Relaxed crystal structures

TaW3N6 (P-31m), relaxed in r2SCAN:
{"group": "P-31m", "cell": {"a": 5.082, "c": 10.308}, "sites": [["Ta", "2c", "1/3", "2/3", 0], ["W", "6k", 0.3266, 0, 0.2564], ["N", "6k", 0.6612, 0, 0.1222], ["N", "6k", 0.662, 0, 0.3627]]}

Hf9Ta7N24 (R-3), relaxed in r2SCAN:
{"group": "R-3", "cell": {"a": 14.056, "c": 8.563}, "sites": [["Ta", "3b", 0, 0, 0.5], ["Hf", "9d", 0.5, 0, 0.5], ["Hf", "18f", 0.7737, 0.0131, 0.4776], ["Ta", "18f", 0.2247, 0.4882, 0.5228], ["N", "18f", 0.9196, 0.0672, 0.6251], ["N", "18f", 0.175, 0.6047, 0.5577], ["N", "18f", 0.5241, 0.9999, 0.2484], ["N", "18f", 0.3972, 0.3328, 0.5708]]}

Hf7Ta9N24 (R-3), relaxed in r2SCAN:
{"group": "R-3", "cell": {"a": 14.019, "c": 8.503}, "sites": [["Hf", "3b", 0, 0, 0.5], ["Ta", "9d", 0.5, 0, 0.5], ["Hf", "18f", 0.774, 0.0119, 0.4743], ["Ta", "18f", 0.2222, 0.4867, 0.5236], ["N", "18f", 0.915, 0.071, 0.6265], ["N", "18f", 0.1715, 0.6044, 0.5546], ["N", "18f", 0.5228, 0.9983, 0.2564], ["N", "18f", 0.3973, 0.3383, 0.5625]]}

Hf5Ta3N12 (Pm), relaxed in r2SCAN:
{"group": "Pm", "cell": {"a": 8.685, "b": 3.124, "c": 8.817, "beta": 108.34}, "sites": [["Hf", "1a", 0.0503, 0, 0.1915], ["Hf", "1b", 0.9541, 0.5, 0.8078], ["Hf", "1a", 0.1735, 0, 0.5877], ["Ta", "1b", 0.8397, 0.5, 0.4128], ["Ta", "1a", 0.4434, 0, 0.3251], ["Ta", "1b", 0.5654, 0.5, 0.672], ["Hf", "1a", 0.6817, 0, 0.0087], ["Hf", "1b", 0.3206, 0.5, 0.9887], ["N", "1a", 0.1088, 0, 0.9568], ["N", "1b", 0.8903, 0.5, 0.0456], ["N", "1a", 0.4125, 0, 0.5651], ["N", "1b", 0.6024, 0.5, 0.4292], ["N", "1a", 0.4739, 0, 0.1123], ["N", "1b", 0.5296, 0.5, 0.8812], ["N", "1a", 0.7369, 0, 0.7628], ["N", "1b", 0.2726, 0.5, 0.2382], ["N", "1a", 0.801, 0, 0.2589], ["N", "1b", 0.195, 0.5, 0.7463], ["N", "1a", 0.9173, 0, 0.5885], ["N", "1b", 0.0747, 0.5, 0.3993]]}

Hf5Ta3N12 (R-3), relaxed in r2SCAN:
{"group": "R-3", "cell": {"a": 14.092, "c": 8.583}, "sites": [["Hf", "3b", 0, 0, 0.5], ["Hf", "9d", 0.5, 0, 0.5], ["Hf", "18f", 0.7717, 0.0117, 0.4772], ["Ta", "18f", 0.2254, 0.4883, 0.5205], ["N", "18f", 0.9144, 0.0689, 0.6256], ["N", "18f", 0.176, 0.6046, 0.5564], ["N", "18f", 0.5243, 1.001, 0.2493], ["N", "18f", 0.397, 0.3336, 0.5699]]}

Zn3TaN4 (Pmn21), relaxed in r2SCAN:
{"group": "Pmn2_1", "cell": {"a": 6.505, "b": 5.72, "c": 5.318}, "sites": [["Zn", "4b", 0.2495, 0.3361, 0], ["Zn", "2a", 0, 0.1706, 0.4976], ["Ta", "2a", 0, 0.8336, -0.0024], ["N", "4b", 0.2424, 0.6684, 0.8813], ["N", "2a", 0, 0.1574, 0.8788], ["N", "2a", 0, 0.8348, 0.3633]]}

Ti9Ta7N24 (R-3), relaxed in r2SCAN:
{"group": "R-3", "cell": {"a": 13.535, "c": 8.341}, "sites": [["Ta", "3b", 0, 0, 0.5], ["Ti", "9d", 0.5, 0, 0.5], ["Ti", "18f", 0.7758, 0.0141, 0.4715], ["Ta", "18f", 0.22, 0.482, 0.5233], ["N", "18f", 0.918, 0.0714, 0.6221], ["N", "18f", 0.1696, 0.6032, 0.5547], ["N", "18f", 0.5185, 0.9896, 0.2551], ["N", "18f", 0.3904, 0.334, 0.5704]]}

Hf5Ta3N12 (I213), relaxed in r2SCAN:
{"group": "I2_13", "cell": {"a": 9.945}, "sites": [["Hf", "8a", 0.2507, 0.2507, 0.2507], ["Ta", "12b", 0.4651, 0, 0.25], ["Hf", "12b", 0.9651, 0, 0.25], ["N", "24c", 0.4029, 0.1521, 0.3794], ["N", "24c", 0.612, 0.8479, 0.6179]]}

Hf9Ta7N24 (R3), relaxed in r2SCAN:
{"group": "R3", "cell": {"a": 14.018, "c": 8.611}, "sites": [["Ta", "3a", 0, 0, 0.501], ["Hf", "9b", 0.0007, 0.5011, 0.5043], ["Ta", "9b", 0.7744, 0.0131, 0.482], ["Ta", "9b", 0.2262, 0.4884, 0.5291], ["Hf", "9b", 0.225, 0.9874, 0.5289], ["Hf", "9b", 0.7733, 0.5115, 0.4799], ["N", "9b", 0.9133, 0.0659, 0.6272], ["N", "9b", 0.177, 0.6046, 0.5553], ["N", "9b", 0.5255, 0.996, 0.2504], ["N", "9b", 0.3875, 0.3284, 0.5881], ["N", "9b", 0.0764, 0.9282, 0.3894], ["N", "9b", 0.8318, 0.3986, 0.4425], ["N", "9b", 0.4851, 0.0106, 0.7505], ["N", "9b", 0.6036, 0.6673, 0.4349]]}

Hf9Ta7N24 (C2), relaxed in r2SCAN:
{"group": "I2", "cell": {"a": 9.952, "b": 9.906, "c": 9.913, "beta": 90.16}, "sites": [["Hf", "2a", 0, 0.465, 0], ["Ta", "2a", 0, 0.9641, 0], ["Ta", "2b", 0.5, 0.0446, 0], ["Ta", "2b", 0.5, 0.543, 0], ["Ta", "4c", 0.0008, 0.2566, 0.2489], ["Ta", "4c", -0.0012, 0.7522, 0.2484], ["Hf", "4c", 0.2097, 0.0027, 0.2504], ["Hf", "4c", 0.7123, 0.0044, 0.2499], ["Hf", "4c", 0.7513, 0.2538, 0.4628], ["Hf", "4c", 0.7498, 0.2532, 0.9623], ["N", "4c", 0.1378, 0.1611, 0.3803], ["N", "4c", 0.8638, 0.8434, 0.8801], ["N", "4c", 0.3602, 0.8419, 0.6229], ["N", "4c", 0.636, 0.1619, 0.1181], ["N", "4c", 0.1303, 0.3905, 0.1607], ["N", "4c", 0.8734, 0.6119, 0.655], ["N", "4c", 0.3742, 0.611, 0.8474], ["N", "4c", 0.6265, 0.3975, 0.3471], ["N", "4c", 0.914, 0.3877, 0.3919], ["N", "4c", 0.0917, 0.6247, 0.8883], ["N", "4c", 0.5867, 0.6195, 0.6076], ["N", "4c", 0.4138, 0.3869, 0.1079]]}

Zr9Ta7N24 (R3), relaxed in r2SCAN:
{"group": "R3", "cell": {"a": 14.091, "c": 8.666}, "sites": [["Ta", "3a", 0, 0, 0.501], ["Zr", "9b", 0.0013, 0.5023, 0.5029], ["Ta", "9b", 0.7742, 0.0129, 0.4815], ["Ta", "9b", 0.2267, 0.4888, 0.5273], ["Zr", "9b", 0.2247, 0.9873, 0.5277], ["Zr", "9b", 0.773, 0.5114, 0.4793], ["N", "9b", 0.9127, 0.0655, 0.6269], ["N", "9b", 0.1789, 0.6049, 0.5546], ["N", "9b", 0.5261, 0.9969, 0.2464], ["N", "9b", 0.3861, 0.3264, 0.59], ["N", "9b", 0.075, 0.9281, 0.3903], ["N", "9b", 0.8328, 0.3998, 0.44], ["N", "9b", 0.4865, 0.0111, 0.7486], ["N", "9b", 0.602, 0.6667, 0.4342]]}

Hf9Ta7N24 (P2), relaxed in r2SCAN:
{"group": "P2", "cell": {"a": 9.929, "b": 9.975, "c": 9.873, "beta": 89.56}, "sites": [["Hf", "1a", 0, 0.465, 0], ["Hf", "1d", 0.5, 0.9483, 0.5], ["Ta", "1a", 0, 0.9646, 0], ["Ta", "1d", 0.5, 0.4646, 0.5], ["Ta", "1c", 0.5, 0.039, 0], ["Ta", "1b", 0, 0.5442, 0.5], ["Ta", "1c", 0.5, 0.5456, 0], ["Ta", "1b", 0, 0.0441, 0.5], ["Ta", "2e", 0.001, 0.2577, 0.2481], ["Ta", "2e", 0.5037, 0.7531, 0.7508], ["Ta", "2e", 1.0009, 0.7493, 0.2489], ["Ta", "2e", 0.5051, 0.2598, 0.7543], ["Hf", "2e", 0.2088, 0.0022, 0.2485], ["Hf", "2e", 0.712, 0.5043, 0.7506], ["Hf", "2e", 0.7198, -0.0038, 0.2468], ["Hf", "2e", 0.2126, 0.504, 0.7485], ["Hf", "2e", 0.7523, 0.2574, 0.4682], ["Hf", "2e", 0.2501, 0.752, 0.9625], ["Hf", "2e", 0.7515, 0.2517, 0.9675], ["Hf", "2e", 0.2473, 0.755, 0.4618], ["N", "2e", 0.1351, 0.1614, 0.378], ["N", "2e", 0.6366, 0.6615, 0.8815], ["N", "2e", 0.8651, 0.8438, 0.8808], ["N", "2e", 0.359, 0.353, 0.3788], ["N", "2e", 0.357, 0.8458, 0.624], ["N", "2e", 0.8602, 0.3436, 0.1238], ["N", "2e", 0.6374, 0.1613, 0.1338], ["N", "2e", 0.1362, 0.6599, 0.6168], ["N", "2e", 0.1305, 0.3883, 0.1598], ["N", "2e", 0.6311, 0.8877, 0.6649], ["N", "2e", 0.874, 0.6136, 0.6564], ["N", "2e", 0.3723, 0.1126, 0.1487], ["N", "2e", 0.3741, 0.6102, 0.8475], ["N", "2e", 0.8656, 0.1116, 0.3516], ["N", "2e", 0.6252, 0.3944, 0.3458], ["N", "2e", 0.1274, 0.8969, 0.847], ["N", "2e", 0.913, 0.3875, 0.3932], ["N", "2e", 0.4112, 0.8872, 0.895], ["N", "2e", 0.0906, 0.6249, 0.8875], ["N", "2e", 0.5481, 0.1446, 0.4356], ["N", "2e", 0.5854, 0.6215, 0.608], ["N", "2e", 0.0867, 0.1193, 0.1061], ["N", "2e", 0.4134, 0.3863, 0.1083], ["N", "2e", 0.9143, 0.8877, 0.6087]]}

Hf9Ta7N24 (R-3), relaxed in r2SCAN:
{"group": "R-3", "cell": {"a": 13.987, "c": 8.655}, "sites": [["Ta", "3b", 0, 0, 0.5], ["Hf", "9d", 0.5, 0, 0.5], ["Ta", "18f", 0.7751, 0.0117, 0.4764], ["Hf", "18f", 0.2285, 0.4883, 0.5255], ["N", "18f", 0.9176, 0.0699, 0.613], ["N", "18f", 0.1699, 0.6004, 0.5547], ["N", "18f", 0.5168, 0.9858, 0.2517], ["N", "18f", 0.3863, 0.3285, 0.5844]]}
